Relaxed structures: KInH

One point defect at a time was put into KInH: K vacancy; In vacancy; Kr interstitial. The perfect cell has 24 atoms. Its lattice was held, and the atoms relaxed.

A neutral K vacancy in KInH (R-3m), 24-atom cell, spin-polarized, relaxed in r2SCAN (VASP):
{"group": "R3m", "cell": {"a": 10.25, "c": 20.871}, "sites": [["H", "3a", 0, 0, 0.232], ["H", "3a", 0, 0, 0.7665], ["H", "9b", 0.0044, 0.5022, 0.7691], ["H", "9b", 0.0189, 0.5094, 0.2304], ["In", "3a", 0, 0, 0.3242], ["In", "3a", 0, 0, 0.6765], ["In", "9b", 0.1669, 0.3339, 0.0106], ["In", "9b", 0.1692, 0.3384, 0.653], ["K", "3a", 0, 0, 0.098], ["K", "9b", 0.1672, 0.3345, 0.2325], ["K", "9b", 0.1755, 0.3509, 0.4386]]}

A neutral K vacancy in KInH (R-3m), 24-atom cell, spin-polarized, relaxed in PBEsol (VASP):
{"group": "R3m", "cell": {"a": 10.15, "c": 20.722}, "sites": [["H", "3a", 0, 0, 0.2317], ["H", "3a", 0, 0, 0.7666], ["H", "9b", 0.0043, 0.5022, 0.7694], ["H", "9b", 0.0192, 0.5096, 0.2301], ["In", "3a", 0, 0, 0.3245], ["In", "3a", 0, 0, 0.6759], ["In", "9b", 0.1669, 0.3338, 0.0104], ["In", "9b", 0.1691, 0.3382, 0.6533], ["K", "3a", 0, 0, 0.0981], ["K", "9b", 0.1674, 0.3348, 0.2326], ["K", "9b", 0.1758, 0.3517, 0.4385]]}

A neutral In vacancy in KInH (R-3m), 24-atom cell, spin-polarized, relaxed in r2SCAN (VASP):
{"group": "R3m", "cell": {"a": 10.25, "c": 20.871}, "sites": [["H", "3a", 0, 0, 0.2321], ["H", "3a", 0, 0, 0.786], ["H", "9b", 0.0075, 0.5037, 0.7687], ["H", "9b", 0.1678, 0.3357, 0.5631], ["In", "3a", 0, 0, 0.3242], ["In", "9b", 0.1694, 0.3387, 0.0114], ["In", "9b", 0.1732, 0.3465, 0.6549], ["K", "3a", 0, 0, 0.1023], ["K", "3a", 0, 0, 0.9011], ["K", "9b", 0.1701, 0.3402, 0.2315], ["K", "9b", 0.1895, 0.3789, 0.4298]]}

A neutral In vacancy in KInH (R-3m), 24-atom cell, spin-polarized, relaxed in PBEsol (VASP):
{"group": "R3m", "cell": {"a": 10.15, "c": 20.722}, "sites": [["H", "3a", 0, 0, 0.2318], ["H", "3a", 0, 0, 0.7852], ["H", "9b", 0.0077, 0.5038, 0.769], ["H", "9b", 0.1672, 0.3343, 0.5629], ["In", "3a", 0, 0, 0.3244], ["In", "9b", 0.1694, 0.3387, 0.0111], ["In", "9b", 0.1729, 0.3457, 0.6554], ["K", "3a", 0, 0, 0.102], ["K", "3a", 0, 0, 0.9009], ["K", "9b", 0.17, 0.34, 0.2315], ["K", "9b", 0.1892, 0.3785, 0.4299]]}

A neutral Kr interstitial in KInH (R-3m), 24-atom cell, relaxed in r2SCAN (VASP):
{"group": "R-3m", "cell": {"a": 10.25, "c": 20.871}, "sites": [["H", "6c", 0, 0, 0.2683], ["H", "18h", 0.0058, 0.5029, 0.2689], ["In", "6c", 0, 0, 0.1758], ["In", "18h", 0.0012, 0.5006, 0.1774], ["K", "6c", 0, 0, 0.4006], ["K", "18h", 0.0092, 0.5046, 0.4013], ["Kr", "3a", 0, 0, 0]]}

A neutral Kr interstitial in KInH (R-3m), 24-atom cell, relaxed in PBEsol (VASP):
{"group": "R-3m", "cell": {"a": 10.15, "c": 20.722}, "sites": [["H", "6c", 0, 0, 0.2681], ["H", "18h", 0.0058, 0.5029, 0.2693], ["In", "6c", 0, 0, 0.175], ["In", "18h", 0.0011, 0.5006, 0.1772], ["K", "6c", 0, 0, 0.4007], ["K", "18h", 0.0102, 0.5051, 0.4015], ["Kr", "3a", 0, 0, 0]]}
